Relaxed structures: In0.25Ga0.75N/Al0.5625Ga0.4375N on GaN(10−10)

Each layer is strained to the substrate's lattice, and an alloy is one quasirandom cell.

A superlattice of the two layers (Al18Ga38In8N64), relaxed in r2SCAN:
128
Lattice="10.362 0 0 0 6.364 0 0 0 22.3161" pbc="T T T"
N 5.829 4.87 0.832
N 5.838 1.492 0.864
Ga 3.9 1.597 0.92
N 0.627 1.702 0.891
N 0.627 4.659 0.893
Ga 3.898 4.765 0.92
Ga 9.062 1.607 0.982
Ga 9.064 4.75 0.983
N 3.331 0 1.79
Ga 1.3 3.181 1.929
N 3.275 3.181 1.944
In 6.457 3.197 1.922
Ga 6.522 6.344 1.86
In 1.238 6.363 1.937
N 8.569 3.179 2.011
N 8.498 6.361 1.964
N 6.006 6.259 3.721
N 0.728 3.186 3.831
In 3.899 6.343 3.81
Ga 3.804 3.197 3.874
Ga 9.155 3.189 3.865
N 5.718 3.293 3.873
Ga 9.072 6.345 3.871
N 0.65 6.353 3.956
Ga 1.275 1.591 4.843
In 6.508 1.61 4.822
N 8.615 1.601 4.844
N 8.462 4.748 4.842
Ga 6.513 4.754 4.806
N 3.214 1.659 4.89
N 3.187 4.7 4.911
Ga 1.272 4.767 4.857
N 5.848 4.694 6.638
N 0.671 1.498 6.676
Ga 3.858 1.601 6.727
Ga 9.12 1.572 6.726
Ga 3.903 4.764 6.709
Ga 9.071 4.785 6.716
N 0.623 4.87 6.668
N 5.773 1.676 6.769
N 3.335 3.195 7.627
N 8.57 0.003 7.73
In 1.249 3.195 7.748
Ga 6.521 3.18 7.671
N 8.498 3.173 7.699
Ga 1.314 6.358 7.689
N 3.28 6.356 7.729
In 6.456 6.359 7.779
N 6.013 3.102 9.532
N 0.723 0.008 9.585
Ga 9.148 0.018 9.593
In 3.903 3.156 9.637
Ga 9.061 3.16 9.616
Ga 3.797 0.021 9.66
N 5.718 0.107 9.734
N 0.643 3.169 9.772
Ga 1.262 1.563 10.647
Ga 6.507 1.599 10.626
N 8.472 1.567 10.603
Ga 1.261 4.795 10.627
N 8.617 4.792 10.555
N 3.186 1.505 10.73
In 6.509 4.786 10.674
N 3.203 4.856 10.67
Al 9.055 1.594 12.415
Ga 9.106 4.772 12.437
N 0.603 1.583 12.497
Al 3.846 1.58 12.482
N 5.77 1.65 12.467
N 0.707 4.784 12.508
Ga 3.816 4.79 12.512
N 5.768 4.739 12.643
N 8.41 0.036 13.285
N 8.358 3.148 13.277
Al 1.281 3.167 13.339
Al 1.284 0.019 13.357
Ga 6.44 0.033 13.393
N 3.199 0.054 13.411
N 3.192 3.134 13.377
Al 6.436 3.167 13.403
N 0.638 0 15.124
Ga 9.03 0 15.143
N 0.632 3.183 15.111
Ga 9.021 3.183 15.134
Al 3.871 0.005 15.175
N 5.791 0.013 15.232
Al 3.878 3.18 15.156
N 5.811 3.171 15.194
Ga 1.293 1.593 16.036
N 3.268 1.597 16.011
N 8.343 1.592 16.032
Ga 1.293 4.772 16.039
N 3.284 4.77 16.039
Al 6.428 1.594 16.067
Al 6.422 4.773 16.058
N 8.351 4.773 16.068
Al 3.861 4.776 17.849
N 5.778 4.807 17.84
Al 9.044 4.779 17.839
N 0.679 1.586 17.886
Ga 3.867 1.588 17.866
N 5.844 1.559 17.855
Ga 9.051 1.585 17.852
N 0.612 4.777 17.877
Al 1.281 3.193 18.714
N 3.211 3.225 18.743
Ga 6.453 3.192 18.741
N 8.421 3.222 18.714
N 8.366 6.322 18.716
Al 1.278 6.353 18.734
Al 6.445 6.353 18.729
N 3.2 6.32 18.752
N 0.646 3.181 20.473
Al 3.881 3.186 20.522
N 0.644 6.362 20.514
Al 3.886 6.357 20.527
N 5.813 6.363 20.507
N 5.799 3.179 20.589
Ga 9.047 3.185 20.56
Ga 9.036 6.358 20.56
Ga 1.305 1.608 21.406
N 3.281 1.597 21.373
Al 6.433 1.569 21.409
Ga 1.303 4.752 21.409
N 3.275 4.763 21.384
Al 6.436 4.79 21.4
N 8.347 1.592 21.467
N 8.346 4.768 21.476
